Relaxed surfaces of PdMg15Hf16N32 (I-4m2)

Miller indices refer to the conventional cell with roughly a = 8.8 Å, c = 18.6 Å. A slab's termination, or an adsorbate's site, needn't be the most stable one. Unless it was free, the lattice is the bulk crystal's, which may come from another functional.

A (001) slab (32 Hf, 30 Mg, 64 N and 2 Pd atoms), relaxed in r2SCAN with the first 64 atoms held:
128
Lattice="8.8049 0 0 0 8.8049 0 0 0 31.425" pbc="T T F"
N 2.21 0 12.083
N 6.595 0 12.083
N 2.194 4.402 12.148
N 6.611 4.402 12.148
Hf 0 0 12.153
Hf 4.402 0 12.227
Mg 2.203 2.199 12.227
Mg 6.602 2.199 12.227
Hf 0 4.402 12.227
Mg 2.203 6.605 12.227
Mg 6.602 6.605 12.227
N 0 2.209 12.307
Hf 4.402 4.402 12.302
N 0 6.596 12.307
N 4.402 2.192 12.372
N 4.402 6.613 12.372
N 0 0 14.243
N 4.402 0 14.443
N 0 4.402 14.448
Mg 2.192 0 14.509
Mg 6.613 0 14.509
Hf 0 2.151 14.504
N 4.402 4.402 14.502
Hf 0 6.653 14.504
Hf 4.402 2.187 14.566
Mg 2.18 4.402 14.572
Mg 6.625 4.402 14.572
Hf 4.402 6.618 14.566
N 2.191 2.179 14.659
N 6.614 2.179 14.659
N 2.191 6.626 14.659
N 6.614 6.626 14.659
N 0 2.199 16.766
N 4.402 2.183 16.77
Mg 0 4.402 16.84
N 0 6.606 16.766
N 4.402 6.622 16.77
Pd 0 0 16.86
Mg 4.402 0 16.881
Hf 2.182 2.182 16.86
Hf 6.623 2.182 16.86
Mg 4.402 4.402 16.86
Hf 2.182 6.623 16.86
Hf 6.623 6.623 16.86
N 2.199 0 16.955
N 6.606 0 16.955
N 2.183 4.402 16.951
N 6.622 4.402 16.951
N 2.179 2.191 19.062
Mg 4.402 2.18 19.149
N 6.626 2.191 19.062
N 2.179 6.614 19.062
Mg 4.402 6.625 19.149
N 6.626 6.614 19.062
Hf 2.151 0 19.217
Hf 6.653 0 19.217
Mg 0 2.192 19.212
Hf 2.187 4.402 19.155
N 4.402 4.402 19.219
Hf 6.618 4.402 19.155
Mg 0 6.613 19.212
N 4.402 0 19.273
N 0 4.402 19.278
N 0 0 19.478
N 0 2.212 7.531
N 4.402 2.194 7.522
Pd 4.402 4.402 7.495
N 0 6.592 7.531
N 4.402 6.611 7.522
Mg 4.402 0 7.647
Hf 2.216 2.229 7.65
Hf 6.589 2.229 7.65
Mg 0 4.402 7.645
Hf 2.216 6.576 7.65
Hf 6.589 6.576 7.65
Mg 0 0 7.653
N 2.221 0 7.728
N 6.584 0 7.728
N 2.209 4.402 7.706
N 6.596 4.402 7.706
N 2.224 2.216 9.746
N 6.581 2.216 9.746
N 2.224 6.589 9.746
N 6.581 6.589 9.746
Mg 0 2.226 9.834
Mg 0 6.579 9.834
Hf 2.214 0 9.884
Hf 6.591 0 9.884
Mg 4.402 2.218 9.866
Hf 2.257 4.402 9.946
Hf 6.548 4.402 9.946
Mg 4.402 6.587 9.866
N 0 0 9.971
N 4.402 0 10.022
N 0 4.402 10.023
N 4.402 4.402 10.206
N 2.2 4.402 21.343
N 6.605 4.402 21.343
N 2.21 0 21.39
N 6.595 0 21.39
Hf 4.402 0 21.477
Hf 0 4.402 21.494
Hf 4.402 4.402 21.455
Hf 0 0 21.562
Mg 2.2 2.205 21.556
N 4.402 2.204 21.622
Mg 6.604 2.205 21.556
Mg 2.2 6.6 21.556
N 4.402 6.601 21.622
Mg 6.604 6.6 21.556
N 0 2.21 21.673
N 0 6.595 21.673
N 4.402 0 23.644
N 4.402 4.402 23.616
N 0 0 23.722
Hf 4.402 2.205 23.719
N 0 4.402 23.661
Hf 4.402 6.6 23.719
Mg 2.212 0 23.775
Mg 6.593 0 23.775
Hf 0 2.213 23.764
Mg 2.21 4.402 23.752
Mg 6.595 4.402 23.752
Hf 0 6.592 23.764
N 2.207 2.21 23.882
N 6.598 2.21 23.882
N 2.207 6.595 23.882
N 6.598 6.595 23.882

A (100) slab (48 Hf, 45 Mg, 96 N and 3 Pd atoms), relaxed in r2SCAN:
192
Lattice="8.8049 0 0 0 18.5325 0 0 0 28.2228" pbc="T T F"
N 0 4.403 7.444
N 0 0.093 7.479
N 4.402 0.106 7.533
N 2.194 2.207 7.525
N 6.611 2.207 7.525
Mg 2.211 4.346 7.461
Mg 6.594 4.346 7.461
N 4.402 4.376 7.476
Mg 0 16.485 7.502
N 2.201 16.47 7.492
Mg 4.402 16.514 7.506
N 6.604 16.47 7.492
Hf 2.189 0.012 7.637
Hf 6.616 0.012 7.637
Hf 4.402 2.301 7.633
Hf 0 2.345 7.674
Hf 4.402 4.824 9.53
Hf 0 4.857 9.498
N 0 15.781 9.521
Hf 2.169 15.985 9.525
Hf 6.636 15.985 9.525
N 2.207 4.886 9.587
N 6.598 4.886 9.587
N 4.402 15.985 9.603
Mg 2.197 2.387 9.723
N 4.402 2.408 9.679
Mg 6.608 2.387 9.723
N 0 2.655 9.688
N 0 7.007 9.741
N 4.402 6.961 9.726
Mg 4.402 9.343 9.746
N 2.214 13.85 9.732
N 6.591 13.85 9.732
Pd 0 18.528 9.707
N 2.18 18.453 9.682
Mg 4.402 18.518 9.729
N 6.625 18.453 9.682
Hf 2.208 7.116 9.845
Hf 6.597 7.116 9.845
N 2.219 9.208 9.803
N 6.586 9.208 9.803
Mg 0 9.326 9.776
Mg 2.214 11.488 9.779
Mg 6.591 11.488 9.779
N 0 11.576 9.802
N 4.402 11.626 9.825
Hf 0 13.678 9.836
Hf 4.402 13.73 9.845
Hf 0 2.411 11.835
Mg 0 16.201 11.826
Mg 4.402 16.245 11.832
Hf 2.178 18.493 11.849
Hf 6.627 18.493 11.849
N 0 0.084 11.883
N 4.402 0.074 11.859
N 2.193 2.222 11.858
N 6.612 2.222 11.858
Hf 4.402 2.34 11.863
N 4.402 4.507 11.87
N 0 4.568 11.902
Mg 2.202 4.632 11.854
Mg 6.603 4.632 11.854
Mg 0 6.916 11.942
Mg 4.402 6.878 11.932
N 2.222 7.036 11.905
N 6.583 7.036 11.905
N 0 13.785 11.898
N 4.402 13.831 11.892
Mg 2.198 13.949 11.925
Mg 6.607 13.949 11.925
N 2.178 16.313 11.868
N 6.627 16.313 11.868
Hf 2.221 9.31 11.98
Hf 6.584 9.31 11.98
N 0 9.367 12.004
N 4.402 9.363 11.971
Hf 0 11.509 11.979
N 2.209 11.451 12.013
N 6.596 11.451 12.013
Hf 4.402 11.559 12.013
Mg 4.402 0.019 14.111
Mg 0 0.053 14.111
Mg 2.183 2.271 14.111
Mg 6.622 2.271 14.111
N 0 2.404 14.111
N 4.402 2.351 14.111
Hf 4.402 4.541 14.111
Hf 0 4.613 14.111
N 2.196 4.703 14.111
N 6.609 4.703 14.111
N 4.402 6.64 14.111
N 0 6.843 14.111
Hf 2.255 6.874 14.111
Hf 6.549 6.874 14.111
Mg 0 9.122 14.111
N 2.2 9.077 14.111
N 6.605 9.077 14.111
Pd 4.402 9.26 14.111
Mg 2.203 11.738 14.111
Mg 6.601 11.738 14.111
N 0 11.784 14.111
N 4.402 11.941 14.111
Hf 0 13.945 14.111
Hf 4.402 14.012 14.111
N 2.193 14.052 14.111
N 6.612 14.052 14.111
N 0 16.131 14.111
N 4.402 16.184 14.111
Hf 2.182 16.267 14.111
Hf 6.623 16.267 14.111
N 2.181 18.45 14.111
N 6.624 18.45 14.111
Hf 2.221 9.31 16.243
Hf 6.584 9.31 16.243
N 0 9.367 16.219
Hf 0 11.509 16.244
N 2.209 11.451 16.209
N 6.596 11.451 16.209
Hf 4.402 11.559 16.21
N 0 0.084 16.34
N 0 4.568 16.321
Mg 0 6.916 16.281
Mg 4.402 6.878 16.29
N 2.222 7.036 16.318
N 6.583 7.036 16.318
N 4.402 9.363 16.252
N 0 13.785 16.325
N 4.402 13.831 16.33
Mg 2.198 13.949 16.298
Mg 6.607 13.949 16.298
N 4.402 0.074 16.364
N 2.193 2.222 16.365
N 6.612 2.222 16.365
Hf 4.402 2.34 16.36
Hf 0 2.411 16.388
N 4.402 4.507 16.353
Mg 2.202 4.632 16.369
Mg 6.603 4.632 16.369
Mg 0 16.201 16.397
Mg 4.402 16.245 16.391
N 2.178 16.313 16.355
N 6.627 16.313 16.355
Hf 2.178 18.493 16.374
Hf 6.627 18.493 16.374
Hf 2.208 7.116 18.378
Hf 6.597 7.116 18.378
N 2.219 9.208 18.419
N 6.586 9.208 18.419
Mg 0 9.326 18.446
Mg 2.214 11.488 18.443
Mg 6.591 11.488 18.443
N 0 11.576 18.42
N 4.402 11.626 18.398
Hf 0 13.678 18.387
Hf 4.402 13.73 18.378
Mg 2.197 2.387 18.5
N 4.402 2.408 18.544
Mg 6.608 2.387 18.5
N 0 2.655 18.535
N 0 7.007 18.482
N 4.402 6.961 18.497
Mg 4.402 9.343 18.477
N 2.214 13.85 18.491
N 6.591 13.85 18.491
Pd 0 18.528 18.516
N 2.18 18.453 18.541
Mg 4.402 18.518 18.494
N 6.625 18.453 18.541
N 2.207 4.886 18.636
N 6.598 4.886 18.636
N 4.402 15.985 18.62
Hf 4.402 4.824 18.693
Hf 0 4.857 18.725
N 0 15.781 18.701
Hf 2.169 15.985 18.698
Hf 6.636 15.985 18.698
Hf 0 2.345 20.549
Hf 2.189 0.012 20.586
Hf 6.616 0.012 20.586
Hf 4.402 2.301 20.59
N 0 0.093 20.744
N 4.402 0.106 20.69
N 2.194 2.207 20.698
N 6.611 2.207 20.698
N 4.402 4.376 20.747
Mg 0 16.485 20.721
N 2.201 16.47 20.73
Mg 4.402 16.514 20.717
N 6.604 16.47 20.73
Mg 2.211 4.346 20.762
Mg 6.594 4.346 20.762
N 0 4.403 20.778

A (001) slab (32 Hf, 30 Mg, 64 N and 2 Pd atoms), relaxed in r2SCAN with the first 64 atoms held:
128
Lattice="8.8049 0 0 0 8.8049 0 0 0 31.662" pbc="T T F"
N 0 2.199 12.184
N 4.402 2.183 12.187
N 0 6.606 12.184
N 4.402 6.622 12.187
Pd 0 0 12.278
Mg 4.402 0 12.298
Hf 2.182 2.182 12.278
Hf 6.623 2.182 12.278
Mg 0 4.402 12.257
Mg 4.402 4.402 12.278
Hf 2.182 6.623 12.278
Hf 6.623 6.623 12.278
N 2.199 0 12.372
N 6.606 0 12.372
N 2.183 4.402 12.369
N 6.622 4.402 12.369
N 2.179 2.191 14.48
N 6.626 2.191 14.48
N 2.179 6.614 14.48
N 6.626 6.614 14.48
Hf 2.151 0 14.634
Hf 6.653 0 14.634
Mg 0 2.192 14.629
Mg 4.402 2.18 14.566
Hf 2.187 4.402 14.572
N 4.402 4.402 14.637
Hf 6.618 4.402 14.572
Mg 0 6.613 14.629
Mg 4.402 6.625 14.566
N 4.402 0 14.691
N 0 4.402 14.695
N 0 0 14.896
N 2.209 0 16.831
N 6.596 0 16.831
N 2.192 4.402 16.766
Hf 4.402 4.402 16.837
N 6.613 4.402 16.766
Hf 4.402 0 16.911
Mg 2.199 2.203 16.911
Mg 6.605 2.203 16.911
Hf 0 4.402 16.911
Mg 2.199 6.602 16.911
Mg 6.605 6.602 16.911
Hf 0 0 16.985
N 4.402 2.194 16.991
N 4.402 6.611 16.991
N 0 2.21 17.056
N 0 6.595 17.056
N 4.402 4.402 18.926
N 4.402 0 19.131
N 0 4.402 19.127
N 0 0 19.185
Hf 0 2.215 19.25
Hf 4.402 2.251 19.188
Mg 2.21 4.402 19.193
Mg 6.595 4.402 19.193
Hf 0 6.59 19.25
Hf 4.402 6.554 19.188
Mg 2.223 0 19.256
Mg 6.582 0 19.256
N 2.211 2.224 19.342
N 6.594 2.224 19.342
N 2.211 6.581 19.342
N 6.594 6.581 19.342
N 2.221 0 7.503
N 6.584 0 7.503
Hf 0 0 7.577
N 2.209 4.402 7.598
N 6.596 4.402 7.598
Hf 4.402 0 7.7
Mg 2.208 2.21 7.677
Mg 6.597 2.21 7.677
Hf 0 4.402 7.744
Mg 2.208 6.595 7.677
Mg 6.597 6.595 7.677
N 0 2.214 7.765
N 4.402 2.204 7.824
Hf 4.402 4.402 7.753
N 0 6.591 7.765
N 4.402 6.6 7.824
N 0 0 9.593
Mg 2.194 0 9.848
N 4.402 0 9.807
Mg 6.611 0 9.848
N 0 4.402 9.833
N 4.402 4.402 9.85
Hf 0 2.134 9.924
Mg 2.185 4.402 9.933
Mg 6.62 4.402 9.933
Hf 0 6.671 9.924
Hf 4.402 2.188 9.976
Hf 4.402 6.617 9.976
N 2.191 2.173 10.093
N 6.614 2.173 10.093
N 2.191 6.632 10.093
N 6.614 6.632 10.093
N 0 2.228 21.438
N 4.402 2.192 21.426
N 0 6.576 21.438
N 4.402 6.613 21.426
Mg 0 0 21.572
Mg 4.402 0 21.608
Hf 2.231 2.225 21.554
Hf 6.574 2.225 21.554
Mg 0 4.402 21.633
Pd 4.402 4.402 21.641
Hf 2.231 6.58 21.554
Hf 6.574 6.58 21.554
N 2.213 0 21.686
N 6.592 0 21.686
N 2.244 4.402 21.723
N 6.561 4.402 21.723
N 2.22 2.206 23.708
N 6.585 2.206 23.708
N 2.22 6.599 23.708
N 6.585 6.599 23.708
Hf 2.196 0 23.777
Hf 6.609 0 23.777
Mg 0 2.216 23.784
Mg 0 6.589 23.784
N 0 0 23.913
Mg 4.402 2.195 23.945
N 0 4.402 23.931
Hf 2.261 4.402 23.866
Hf 6.544 4.402 23.866
Mg 4.402 6.61 23.945
N 4.402 0 23.964
N 4.402 4.402 24.345

A (101) slab (32 Hf, 30 Mg, 64 N and 2 Pd atoms), relaxed in r2SCAN with the first 48 atoms held:
128
Lattice="8.8049 0 0 -4.4025 10.2589 0 0 0 29.9327" pbc="T T F"
Hf 4.402 0.406 12.483
Hf 0 0.474 12.515
N 2.21 0.537 12.545
N 6.595 0.537 12.545
Hf -2.221 5.544 12.465
Hf 2.221 5.544 12.465
N 0 5.626 12.505
N 4.402 5.622 12.521
N 4.402 2.408 13.434
N -2.211 7.534 13.407
N 2.211 7.534 13.407
Hf 4.402 7.686 13.449
N 0 2.461 13.459
Hf 2.215 2.519 13.486
Hf 6.59 2.519 13.486
Hf 0 7.614 13.455
N 2.22 4.509 14.432
N 6.585 4.509 14.432
N 0 9.594 14.401
N 4.402 9.645 14.444
Mg 0 4.591 14.471
Mg 4.402 4.61 14.48
Mg -2.199 9.721 14.469
Mg 2.199 9.721 14.469
Mg 4.402 1.519 15.458
Mg 0 1.571 15.496
N 2.224 1.654 15.523
N 6.581 1.654 15.523
Mg -2.223 6.658 15.453
N 0 6.722 15.483
Mg 2.223 6.658 15.453
N 4.402 6.771 15.506
Hf 0 8.709 16.427
Hf 2.221 3.638 16.477
Hf 6.584 3.638 16.477
N 0 3.721 16.515
N 4.402 3.731 16.502
N -2.209 8.848 16.493
N 2.209 8.848 16.493
Hf 4.402 8.776 16.459
N 4.402 0.337 17.324
N 0 0.522 17.412
Hf 2.251 0.573 17.436
Hf 6.554 0.573 17.436
N -2.211 5.626 17.424
N 2.211 5.626 17.424
Hf 0 5.713 17.456
Hf 4.402 5.754 17.515
N 4.402 0.351 7.626
N -2.204 5.579 7.642
N 2.204 5.579 7.642
N 0 0.395 7.684
Mg 2.179 0.43 7.679
Mg 6.626 0.43 7.679
Mg 0 5.602 7.682
Mg 4.402 5.582 7.651
Hf 4.402 2.152 8.614
N 2.191 2.336 8.59
N 6.614 2.336 8.59
N 0 7.477 8.646
N 4.402 7.497 8.604
Hf 0 2.216 8.655
Hf -2.213 7.347 8.674
Hf 2.213 7.347 8.674
N 4.402 4.163 9.225
Hf 2.242 4.317 9.338
Hf 6.563 4.317 9.338
N 0 4.306 9.39
N -2.207 9.422 9.438
N 2.207 9.422 9.438
Hf 0 9.455 9.392
Hf 4.402 9.493 9.46
N 0 1.341 10.489
N 4.402 1.281 10.467
N -2.213 6.429 10.48
N 2.213 6.429 10.48
Mg 2.206 1.402 10.565
Mg 6.599 1.402 10.565
Mg 0 6.493 10.557
Pd 4.402 6.493 10.552
Mg 0 3.514 11.484
Mg 4.402 3.473 11.468
N 2.226 3.567 11.519
N 6.578 3.567 11.519
Mg -2.211 8.66 11.519
N 0 8.686 11.542
Mg 2.211 8.66 11.519
N 4.402 8.863 11.614
Mg 0 2.627 18.43
N 2.21 2.591 18.408
N 6.595 2.591 18.408
N 0 7.675 18.4
N 4.402 7.742 18.401
Mg -2.202 7.78 18.44
Mg 2.202 7.78 18.44
Pd 4.402 2.647 18.452
Mg 2.204 4.796 19.397
Mg 6.601 4.796 19.397
Mg 0 9.856 19.358
Mg 4.402 9.891 19.365
N -2.184 9.968 19.45
N 2.184 9.968 19.45
N 0 4.834 19.459
N 4.402 5.052 19.539
N 0 1.824 20.513
Hf 2.218 1.792 20.54
N 4.402 1.802 20.522
Hf 6.587 1.792 20.54
Hf 0 6.916 20.575
Hf 4.402 6.938 20.617
N -2.194 6.972 20.565
N 2.194 6.972 20.565
Hf 4.402 3.948 21.232
N 2.21 3.769 21.295
N 6.595 3.769 21.295
Hf 0 3.905 21.263
N 0 8.895 21.334
N 4.402 8.938 21.337
Hf -2.198 9.058 21.278
Hf 2.198 9.058 21.278
Mg 4.402 0.521 22.283
Mg 0 0.556 22.259
N 2.216 0.588 22.284
N 6.589 0.588 22.284
Mg -2.197 5.646 22.289
Mg 2.197 5.646 22.289
N 0 5.673 22.297
N 4.402 5.681 22.327

A (105) slab (48 Hf, 45 Mg, 96 N and 3 Pd atoms), relaxed in r2SCAN with the first 72 atoms held:
192
Lattice="8.8049 0 0 -4.4025 23.8831 0 0 0 24.8761" pbc="T T F"
Mg 4.402 11.248 10.525
Mg 0 11.256 10.544
Mg -2.203 23.191 10.524
Mg 2.203 23.191 10.524
Mg 0 4.257 10.916
Mg 4.402 4.293 10.97
Mg -2.192 16.218 10.984
Mg 2.192 16.218 10.984
N 4.402 16.243 11.044
N 2.179 4.317 11.054
N 6.626 4.317 11.054
N 0 16.321 11.23
Hf 4.402 21.132 11.31
Hf 2.182 9.201 11.386
Hf 6.623 9.201 11.386
Hf 0 21.161 11.379
N 4.402 9.237 11.47
N 0 9.254 11.467
N -2.194 21.192 11.452
N 2.194 21.192 11.452
N 0 2.195 11.713
N -2.191 14.152 11.691
N 2.191 14.152 11.691
Hf 2.187 2.243 11.826
N 4.402 2.218 11.767
Hf 6.618 2.243 11.826
Hf 0 14.237 11.823
Hf 4.402 14.18 11.78
N 2.199 7.154 12.146
N 6.606 7.154 12.146
N 4.402 19.067 12.103
Pd 0 7.19 12.233
Mg 4.402 7.182 12.214
Mg -2.203 19.13 12.234
N 0 19.108 12.156
Mg 2.203 19.13 12.234
Mg 0 0.183 12.631
Mg -2.18 12.136 12.634
Mg 2.18 12.136 12.634
Mg 4.402 0.196 12.694
N 0 12.184 12.749
N 4.402 12.163 12.699
N 2.179 0.24 12.77
N 6.626 0.24 12.77
Hf 2.182 5.18 13.079
Hf 6.623 5.18 13.079
Hf 4.402 17.103 13.087
N 0 5.2 13.173
N 4.402 5.214 13.163
Hf 0 17.132 13.156
N -2.21 17.159 13.22
N 2.21 17.159 13.22
N 4.402 21.943 13.236
N 2.191 10.053 13.417
N 6.614 10.053 13.417
N 0 22.022 13.425
Hf 4.402 10.097 13.499
Hf -2.251 22.044 13.477
Hf 2.251 22.044 13.477
Hf 0 10.088 13.57
N 4.402 15.027 13.804
N 2.183 3.098 13.857
Mg 4.402 3.133 13.941
N 6.622 3.098 13.857
N 0 15.036 13.871
Mg -2.203 15.076 13.94
Mg 2.203 15.076 13.94
Mg 0 3.141 13.96
Mg 4.402 20.025 14.332
Mg 2.192 8.103 14.4
Mg 6.613 8.103 14.4
Mg 0 20.061 14.386
Mg 2.21 0.295 7.715
Mg 6.595 0.295 7.715
N 0 0.38 7.699
N 4.402 0.387 7.734
Mg 4.402 12.233 7.726
N -2.212 12.32 7.72
Mg 0 12.276 7.691
N 2.212 12.32 7.72
Hf 0 5.139 7.946
N 2.221 5.326 8.014
N 6.584 5.326 8.014
N 0 17.294 7.997
N 4.402 17.251 8.048
Hf 4.402 5.201 8.098
Hf -2.181 17.139 8.074
Hf 2.181 17.139 8.074
N 0 10.283 8.369
N 4.402 10.266 8.395
N -2.195 22.205 8.359
N 2.195 22.205 8.359
Hf 4.402 22.324 8.443
Hf 2.196 10.392 8.487
Hf 6.609 10.392 8.487
Hf 0 22.329 8.483
Pd 0 15.281 8.757
N 0 3.413 8.859
N 4.402 3.434 8.926
N -2.166 15.371 8.871
N 2.166 15.371 8.871
Mg 2.207 3.44 9.026
Mg 6.598 3.44 9.026
Mg 4.402 15.373 9.016
Mg 0 8.447 9.321
Mg -2.181 20.386 9.339
Mg 2.181 20.386 9.339
N 2.185 8.382 9.428
Mg 4.402 8.447 9.375
N 6.62 8.382 9.428
N 0 20.294 9.429
N 4.402 20.288 9.353
Hf 0 1.375 9.523
Hf -2.177 13.326 9.529
Hf 2.177 13.326 9.529
Hf 4.402 1.385 9.558
N 0 6.248 9.597
N 2.201 1.41 9.715
N 6.604 1.41 9.715
N 0 13.319 9.703
N 4.402 13.369 9.683
N 4.402 6.282 9.844
N -2.19 18.186 9.839
N 2.19 18.186 9.839
Hf 2.139 6.352 9.942
Hf 6.666 6.352 9.942
Hf 4.402 18.284 9.987
Hf 0 18.257 10.078
N 2.19 11.21 10.431
N 6.615 11.21 10.431
N 0 23.148 10.425
N 4.402 23.135 10.379
N 4.402 8.129 14.487
N -2.217 20.083 14.473
N 2.217 20.083 14.473
N 0 8.196 14.667
Hf 2.177 1.032 14.894
Hf 6.628 1.032 14.894
Hf 0 12.974 14.875
Hf 4.402 12.962 14.858
N 4.402 1.101 15.036
N 0 1.173 15.017
N -2.204 13.059 15.033
N 2.204 13.059 15.033
N 2.191 6 15.205
N 6.614 6 15.205
N 4.402 17.922 15.212
N 0 17.935 15.266
Hf 4.402 6.022 15.364
Hf 0 6.068 15.436
N 4.402 10.948 15.442
Hf -2.213 17.955 15.389
Hf 2.213 17.955 15.389
Mg 2.208 10.883 15.538
Mg 6.597 10.883 15.538
N 0 10.966 15.491
Mg 0 22.825 15.531
N -2.214 22.895 15.504
N 2.214 22.895 15.504
Pd 4.402 23.006 15.757
Mg 2.191 3.947 15.872
Mg 6.614 3.947 15.872
Mg 0 15.878 15.901
Mg 4.402 15.872 15.867
N 0 3.948 16.023
N 4.402 3.953 15.995
N -2.21 15.89 16.019
N 2.21 15.89 16.019
Hf 4.402 8.965 16.43
Hf -2.215 20.92 16.401
Hf 2.215 20.92 16.401
Hf 0 9.003 16.535
N 0 21.012 16.503
N 4.402 21.026 16.499
N 2.219 9.103 16.589
N 6.586 9.103 16.589
N 2.206 2.024 16.828
N 6.599 2.024 16.828
Hf 0 2.157 16.834
Hf 4.402 2.175 16.794
N 4.402 13.948 16.815
N 0 13.959 16.837
Hf -2.205 14.107 16.8
Hf 2.205 14.107 16.8
N 4.402 7.015 17.184
Mg 2.218 7.123 17.223
Mg 6.587 7.123 17.223
N -2.229 18.984 17.195
N 2.229 18.984 17.195
Mg 4.402 19.048 17.191
Mg 0 19.066 17.188
N 0 7.024 17.256
